Relaxed surfaces of SnGe25Si14 (P-4)

Miller indices refer to the conventional cell with roughly a = 12.5 Å, c = 5.6 Å. A slab's termination, or an adsorbate's site, needn't be the most stable one. Unless it was free, the lattice is the bulk crystal's, which may come from another functional.

A (311) slab (100 Ge, 56 Si and 4 Sn atoms), relaxed in r2SCAN with the first 80 atoms held:
160
Lattice="13.7394 0 0 -6.8622 19.8267 0 0 0 24.9661" pbc="T T F"
Ge 11.598 -0.001 10.413
Si 1.199 1.966 10.404
Ge 7.962 2.095 10.384
Ge 4.532 4 10.378
Ge 11.535 4.007 10.418
Si 1.131 5.983 10.438
Ge 8.027 5.993 10.401
Si -2.237 7.914 10.43
Si 4.541 7.968 10.445
Si 1.136 9.865 10.425
Si -2.286 15.79 10.432
Ge 1.072 17.725 10.397
Ge -2.337 19.797 10.416
Si 8.028 9.93 10.507
Ge 4.576 11.847 10.503
Si -2.287 11.893 10.495
Ge 1.087 13.802 10.46
Ge 8.069 13.846 10.531
Ge -5.646 17.845 10.468
Ge 4.589 15.836 10.594
Ge 5.666 1.987 11.199
Ge 12.695 2.006 11.245
Ge 2.23 3.98 11.203
Ge 9.216 4.016 11.215
Ge 5.696 6.006 11.189
Si 2.279 7.929 11.198
Ge 9.224 7.973 11.212
Si 5.752 9.873 11.231
Ge -1.21 17.771 11.242
Si 2.277 0.023 11.282
Si -1.101 5.989 11.258
Ge -1.136 9.905 11.256
Ge 2.254 11.818 11.286
Si 9.205 11.851 11.291
Si -1.189 13.85 11.279
Ge -4.513 15.848 11.325
Ge 2.253 15.79 11.295
Ge 5.799 17.825 11.317
Sn 2.302 19.818 11.256
Ge 5.752 13.836 11.35
Ge 5.647 1.862 13.635
Si -1.089 5.93 13.642
Ge 5.674 6.059 13.622
Ge 2.244 7.964 13.616
Ge 5.74 9.957 13.639
Ge 12.668 1.982 13.706
Ge 2.238 3.934 13.654
Ge 9.311 3.963 13.651
Ge 9.247 7.971 13.657
Si -1.156 9.946 13.676
Si 2.254 11.932 13.683
Si 9.215 11.878 13.668
Si -1.151 13.829 13.663
Si 5.741 13.894 13.745
Ge 2.289 15.811 13.741
Si -4.575 15.856 13.733
Ge -1.201 17.765 13.698
Si -4.574 19.754 13.67
Ge 5.781 17.809 13.769
Ge 2.302 19.799 13.832
Ge 3.379 5.951 14.437
Ge -0.057 7.944 14.441
Ge 3.409 9.969 14.427
Si -0.009 11.893 14.436
Ge 6.937 11.936 14.45
Ge 3.365 1.908 14.48
Si -0.011 3.986 14.52
Sn 6.877 3.955 14.494
Ge 10.408 5.97 14.483
Ge 6.928 7.979 14.453
Si -3.388 9.953 14.496
Si 3.464 13.837 14.469
Ge -3.424 13.868 14.494
Ge -0.034 15.782 14.524
Si 6.918 15.814 14.529
Si -3.476 17.813 14.517
Ge -0.034 19.754 14.533
Ge 10.374 1.962 14.555
Ge 3.465 17.799 14.588
Ge -6.8 19.811 14.563
Ge 6.815 0.007 6.726
Ge 3.403 13.727 6.674
Ge 3.418 18.042 6.675
Ge 0.093 0.148 6.765
Ge 3.374 9.901 6.78
Ge -3.29 13.885 6.804
Si 10.339 6.085 6.892
Ge -3.32 9.882 6.869
Si 3.373 2.031 7
Si 6.89 4.025 7.633
Ge 10.376 1.991 7.698
Si 0.018 3.894 7.738
Si 3.513 5.899 7.664
Ge 6.893 7.898 7.726
Ge 0.025 15.94 7.737
Ge 6.954 15.882 7.727
Ge 7.942 1.923 7.846
Si -0.089 7.987 7.804
Ge 6.809 11.894 7.776
Si -3.326 17.9 7.808
Ge 4.62 0.165 7.873
Si 4.566 3.853 7.919
Ge 11.415 4.175 7.893
Si 8.201 5.93 7.949
Si -0.049 11.848 7.866
Ge 1.264 13.824 7.939
Sn 4.358 15.889 7.888
Ge -5.683 18.037 7.939
Ge 1.238 18.038 7.859
Ge 4.751 19.739 7.916
Si 1.234 1.926 8.028
Ge 1.158 5.961 7.973
Ge 4.482 8.022 8.015
Si 1.239 9.898 8.035
Ge 4.378 11.858 7.996
Ge 8.26 13.861 8.022
Si -2.403 7.924 8.05
Ge 8.211 9.913 8.056
Ge -2.394 11.893 8.062
Si -2.344 15.784 8.082
Si -0.078 3.971 16.89
Ge 3.199 5.621 16.939
Si -3.315 10.053 16.879
Ge 3.45 10.175 16.93
Ge -0.241 11.952 16.881
Si -3.383 13.806 16.938
Ge 3.494 13.829 16.9
Si 6.963 16.014 16.916
Si -3.535 17.888 16.904
Ge 3.458 1.836 16.986
Ge 10.309 5.819 17.01
Ge 0.005 7.737 16.958
Ge 7.076 7.776 16.963
Ge 6.757 11.991 16.974
Si -0.022 16.025 16.994
Si 3.297 17.888 17.039
Ge -0.151 19.687 17.034
Si 6.907 19.688 17.025
Si 1.077 1.949 17.122
Ge 10.378 2.101 17.059
Si -2.357 7.931 17.148
Si -2.355 15.9 17.149
Ge 6.798 4.078 17.202
Ge 1.058 9.926 17.208
Ge 8.07 9.961 17.218
Si 8.044 13.976 17.203
Ge 7.94 1.957 17.294
Sn 4.495 7.831 17.318
Ge 1.089 13.95 17.277
Ge 4.612 15.935 17.336
Si 4.576 19.817 17.261
Si 1.118 17.86 17.955
Ge 4.475 3.839 18.052
Ge 11.579 3.985 18.147
Ge 1.041 5.775 18.139
Ge -5.675 17.814 18.116
Ge -2.403 19.684 18.097
Ge 8.141 5.933 18.238
Ge -2.373 11.926 18.165
Ge 4.566 11.995 18.229

A (110) slab (50 Ge, 28 Si and 2 Sn atoms), relaxed in r2SCAN with the first 40 atoms held:
80
Lattice="5.606 0 0 0 17.7394 0 0 0 31.1698" pbc="T T F"
Ge 4.218 17.72 11.499
Si 2.848 4.435 11.594
Si 2.758 13.305 11.594
Ge 4.218 8.889 11.689
Ge 1.393 2.703 12.425
Ge 0.023 15.919 12.394
Si 1.452 11.532 12.522
Ge 0.013 7.088 12.568
Ge 2.806 0.898 13.281
Ge 4.213 14.135 13.326
Si 4.154 5.363 13.366
Si 2.782 9.771 13.424
Ge 1.475 16.786 14.144
Ge 5.583 3.635 14.209
Ge 5.593 12.331 14.247
Si 1.435 8.001 14.284
Ge 4.131 1.884 15.076
Si 2.824 6.265 15.128
Ge 2.8 14.992 15.13
Si 4.171 10.614 15.16
Sn 0 0 16.029
Ge 1.389 4.53 16.01
Ge 0 8.87 16.029
Ge 1.389 13.209 16.048
Ge 2.8 2.748 16.927
Si 4.171 7.125 16.897
Si 2.824 11.474 16.93
Ge 4.131 15.855 16.982
Ge 5.593 5.409 17.81
Si 1.435 9.738 17.773
Ge 5.583 14.104 17.849
Ge 1.475 0.953 17.913
Si 2.782 7.969 18.633
Ge 4.213 3.604 18.731
Si 4.154 12.376 18.691
Ge 2.806 16.841 18.776
Si 1.452 6.207 19.535
Ge 0.013 10.651 19.49
Ge 1.393 15.037 19.633
Ge 0.023 1.82 19.664
Ge 4.953 0.376 7.064
Sn 4.586 9.156 7.383
Ge 2.371 4.318 7.833
Ge 3.96 6.419 7.793
Ge 2.279 13.961 7.804
Ge 2.953 11.53 7.893
Si 3.158 2.023 8.107
Si 3.973 15.942 8.118
Si 1.232 0.741 8.823
Ge 1.292 9.786 8.809
Ge 0.183 5.083 8.914
Ge 0.024 14.319 8.885
Ge 2.902 8.005 9.72
Si 4.181 3.489 9.838
Ge 4.236 12.452 9.841
Si 2.664 16.827 9.851
Ge 0.031 1.745 10.639
Ge 1.435 6.201 10.728
Si 1.428 15.048 10.721
Ge 0.065 10.655 10.777
Ge 4.175 8.861 20.336
Si 2.804 4.495 20.445
Si 2.809 13.281 20.462
Ge 4.261 17.737 20.542
Ge 5.577 7.1 21.268
Si 1.512 2.732 21.386
Ge 1.349 11.541 21.415
Ge 0.016 15.858 21.51
Si 3.08 1.121 22.314
Ge 4.025 5.41 22.318
Ge 2.928 9.741 22.281
Si 3.867 14.302 22.306
Ge 1.248 8.084 23.142
Ge 0.382 4.02 23.214
Si 1.282 17.535 23.202
Si 5.269 1.688 23.286
Ge 0.109 12.85 23.344
Ge 5.211 10.267 23.363
Si 1.723 15.155 23.359
Ge 2.223 5.824 24.192

A (111) slab (75 Ge, 42 Si and 3 Sn atoms), relaxed in r2SCAN with the first 48 atoms held:
120
Lattice="13.7394 0 0 2.2874 13.5476 0 0 0 28.5235" pbc="T T F"
Ge 1.151 0.973 11.639
Sn 9.165 7.747 11.639
Si 2.313 7.762 11.601
Si 8.003 0.958 11.677
Si 5.726 0.249 11.834
Si 12.618 0.189 11.921
Ge 6.731 6.938 11.879
Ge 13.804 6.95 11.906
Ge 6.826 4.594 12.543
Ge 13.812 4.593 12.58
Ge 8.002 11.524 12.592
Si 14.943 11.452 12.6
Ge 4.507 3.835 12.784
Ge 11.51 3.798 12.803
Ge 5.686 10.738 12.823
Ge 12.668 10.683 12.886
Ge 4.53 1.497 13.499
Si 11.476 1.496 13.545
Ge 5.668 8.389 13.526
Ge 12.677 8.333 13.6
Si 9.213 0.765 13.728
Si 2.252 0.767 13.784
Ge 3.374 7.571 13.757
Ge 10.395 7.539 13.892
Ge 3.346 5.212 14.455
Ge 10.376 5.173 14.486
Si 4.549 12.05 14.507
Ge 11.501 12.055 14.54
Ge 8.08 4.363 14.622
Si 1.104 4.419 14.74
Si 2.302 11.276 14.701
Ge 9.178 11.297 14.742
Si 1.116 2.123 15.382
Ge 8.058 2.052 15.386
Ge 2.241 8.976 15.415
Ge 9.214 8.965 15.479
Ge 5.727 1.302 15.63
Si 12.623 1.341 15.629
Ge 6.878 8.281 15.641
Si 13.753 8.139 15.732
Si 13.765 5.829 16.34
Sn 6.877 5.813 16.378
Si 8.003 12.572 16.416
Ge 14.891 12.587 16.378
Ge 4.444 5.004 16.618
Ge 11.517 5.016 16.645
Si 5.726 11.863 16.573
Si 12.618 11.803 16.659
Ge 10.065 9.172 7.304
Si 2.057 2.218 7.616
Ge 7.885 0.643 7.742
Ge 15.013 12.527 7.708
Ge 2.33 7.665 7.821
Ge 9.029 7.009 8.135
Si 1 0.276 8.375
Ge 7.054 5.491 8.471
Ge 14.36 6.056 8.503
Ge 8.392 12.707 8.529
Ge 6.645 2.935 8.587
Ge 5.604 9.517 8.558
Si 14.158 3.585 8.693
Ge 14.92 9.999 8.691
Ge 8.117 10.2 8.713
Ge 12.349 9.491 8.852
Si 4.133 2.564 9.031
Si 12.09 2.664 9.396
Ge 11.687 0.307 9.645
Ge 5.63 7.191 9.652
Si 4.474 0.376 9.846
Ge 12.635 7.231 9.767
Ge 10.449 6.206 9.903
Si 3.28 6.438 9.906
Ge 11.424 13.345 9.882
Si 4.617 13.012 10.075
Ge 10.372 3.888 10.576
Si 3.377 4.118 10.648
Ge 4.57 10.679 10.609
Ge 11.547 10.951 10.669
Ge 7.937 3.226 10.818
Si 1.179 3.28 10.946
Si 2.215 10.033 10.932
Ge 9.219 10.272 10.915
Ge 4.537 2.65 17.283
Si 12.638 9.504 17.295
Ge 11.567 2.661 17.394
Ge 5.763 9.6 17.415
Ge 2.216 1.938 17.512
Ge 9.184 1.926 17.524
Ge 3.38 8.826 17.543
Ge 10.375 8.788 17.62
Ge 3.361 6.499 18.215
Si 11.455 13.191 18.177
Ge 4.567 13.137 18.27
Ge 10.441 6.416 18.4
Ge 1.072 5.651 18.499
Si 2.319 12.219 18.543
Si 9.217 12.425 18.46
Ge 8.15 5.452 18.738
Si 2.161 9.936 19.318
Ge 7.988 3.047 19.38
Ge 1.458 3.363 19.367
Ge 9.635 10.261 19.438
Si 12.942 2.449 19.548
Si 13.502 9.418 19.497
Si 12.368 0.19 19.594
Ge 5.5 2.578 19.57
Ge 7.248 9.372 19.616
Ge 5.292 0.123 19.728
Ge 6.624 7.014 19.767
Ge 13.193 6.97 19.812
Si 12.5 13.301 20.291
Si 11.172 3.624 20.432
Si 5.357 10.521 20.427
Ge 4.327 6.703 20.491
Si 11.189 6.024 20.746
Ge 5.413 12.962 20.676
Si 3.647 9.137 21.026
Ge 11.884 10.787 20.995
Ge 9.499 2.103 21.168
Sn 3.632 3.895 21.221

A (110) slab (100 Ge, 56 Si and 4 Sn atoms), relaxed in r2SCAN:
160
Lattice="11.212 0 0 0 17.7394 0 0 0 32.0194" pbc="T T F"
Ge 4.669 0.559 7.283
Si 2.285 13.806 7.342
Ge 0.591 6.456 7.576
Ge 5.058 7.62 7.616
Ge 7.604 12.447 7.841
Ge 10.9 17.655 7.848
Si 1.29 2.405 8.006
Si 2.118 4.574 8.013
Ge 0.276 15.218 8.02
Ge 1.865 11.69 8.395
Si 6.5 1.622 8.514
Ge 5.293 16.314 8.467
Ge 3.093 9.481 8.595
Ge 4.252 5.383 8.728
Si 9.572 13.868 8.946
Si 4.009 14.341 8.917
Si 8.585 0.653 8.972
Si 2.861 0.938 9.018
Ge 7.971 10.296 9.034
Ge 10.26 5.419 9.116
Ge 6.93 8.046 9.301
Ge 1.483 7.809 9.541
Ge 5.675 12.654 9.621
Ge 5.564 3.466 9.742
Ge 11.154 3.28 9.834
Si 1.364 16.937 9.798
Ge 11.158 12.318 9.874
Si 7.131 16.776 9.916
Ge 4.129 10.871 10.441
Ge 8.358 6.241 10.472
Ge 2.79 6.075 10.667
Ge 9.676 10.623 10.712
Si 8.516 15.035 10.747
Si 2.733 15.18 10.731
Si 9.697 1.665 10.803
Si 4.154 1.777 10.789
Sn 5.611 8.937 11.431
Ge 7.027 4.372 11.484
Sn 0.024 8.743 11.472
Ge 5.592 0.001 11.616
Ge 1.364 4.293 11.605
Ge 1.357 13.393 11.599
Ge 6.952 13.421 11.602
Ge 0.005 17.736 11.647
Ge 2.842 11.633 12.409
Si 8.384 2.622 12.5
Ge 9.691 6.948 12.455
Ge 4.18 6.995 12.455
Ge 8.358 11.617 12.522
Si 4.113 16.027 12.496
Si 9.794 15.98 12.502
Si 2.814 2.598 12.553
Ge 5.624 5.24 13.331
Ge 1.493 9.808 13.335
Si 1.425 0.871 13.396
Si 7.016 0.881 13.362
Ge 11.136 5.202 13.37
Ge 7.032 9.797 13.425
Ge 5.556 14.312 13.399
Ge 11.197 14.273 13.417
Si 4.177 3.537 14.247
Ge 2.815 7.973 14.244
Si 8.381 16.858 14.208
Si 9.729 3.487 14.258
Ge 8.384 7.947 14.265
Ge 4.198 12.471 14.266
Ge 9.807 12.472 14.298
Si 2.772 16.853 14.263
Ge 5.604 1.79 15.086
Ge 11.2 1.786 15.088
Ge 1.379 6.176 15.115
Ge 0.037 10.658 15.127
Si 1.445 15.079 15.131
Si 7.037 15.112 15.121
Ge 7.002 6.14 15.158
Ge 5.6 10.68 15.18
Ge 4.212 -0.001 15.993
Si 8.444 4.41 16.031
Si 2.838 4.459 15.988
Ge 9.818 8.871 16.026
Si 2.741 13.287 16.006
Si 8.347 13.322 16.013
Ge 9.797 17.728 15.959
Ge 4.191 8.881 16.061
Ge 11.206 15.929 16.839
Ge 1.396 2.729 16.861
Ge 6.985 2.693 16.904
Ge 5.594 7.084 16.931
Ge 11.21 7.08 16.934
Si 1.431 11.497 16.899
Si 7.051 11.53 16.888
Ge 5.643 15.952 16.892
Ge 4.201 14.137 17.721
Ge 2.778 0.923 17.754
Ge 8.422 0.897 17.775
Si 9.783 5.332 17.772
Si 4.123 5.383 17.762
Si 2.775 9.751 17.811
Si 8.378 9.756 17.756
Ge 9.804 14.138 17.754
Ge 5.53 3.667 18.649
Si 7.031 7.999 18.623
Ge 5.591 12.336 18.603
Ge 11.162 12.297 18.62
Ge 1.426 16.812 18.595
Ge 0.017 3.63 18.688
Si 1.41 7.988 18.657
Ge 7.099 16.801 18.684
Si 2.778 6.248 19.519
Si 8.42 6.271 19.466
Si 4.188 10.629 19.517
Si 9.719 10.582 19.524
Ge 2.752 14.992 19.498
Ge 4.085 1.921 19.564
Ge 9.786 1.875 19.564
Ge 8.448 14.976 19.611
Ge 6.97 4.577 20.414
Ge 5.611 8.873 20.372
Ge 11.198 8.869 20.403
Ge 1.346 13.188 20.417
Ge 6.963 13.216 20.42
Sn 5.63 0.127 20.547
Ge 1.421 4.498 20.536
Sn 0.005 17.672 20.589
Si 9.76 7.093 21.23
Si 4.091 7.205 21.216
Si 8.339 11.429 21.288
Si 2.91 11.574 21.272
Ge 4.07 15.986 21.308
Ge 8.396 2.795 21.353
Ge 2.752 2.628 21.547
Ge 9.735 15.738 21.578
Si 1.524 9.833 22.103
Ge 5.551 14.291 22.146
Ge 5.548 5.589 22.186
Si 6.97 9.672 22.221
Ge 11.17 5.404 22.278
Ge 0.069 13.955 22.399
Ge 7.089 1.06 22.479
Ge 1.324 0.824 22.719
Ge 4.654 3.451 22.904
Si 8.467 7.931 23.001
Si 2.979 8.217 23.047
Ge 2.365 16.313 22.986
Si 9.615 12.269 23.102
Si 3.966 12.741 23.073
Ge 9.858 3.487 23.291
Ge 8.699 17.128 23.425
Si 0.894 7.247 23.505
Ge 10.899 10.295 23.552
Ge 7.471 14.919 23.624
Si 7.724 4.295 24.006
Si 6.896 6.465 24.014
Ge 5.882 11.391 23.999
Ge 5.294 8.955 24.172
Ge 1.998 14.162 24.179
Ge 10.664 1.25 24.404
Ge 6.197 2.413 24.443
Ge 10.275 8.311 24.737
Si 7.891 12.803 24.677
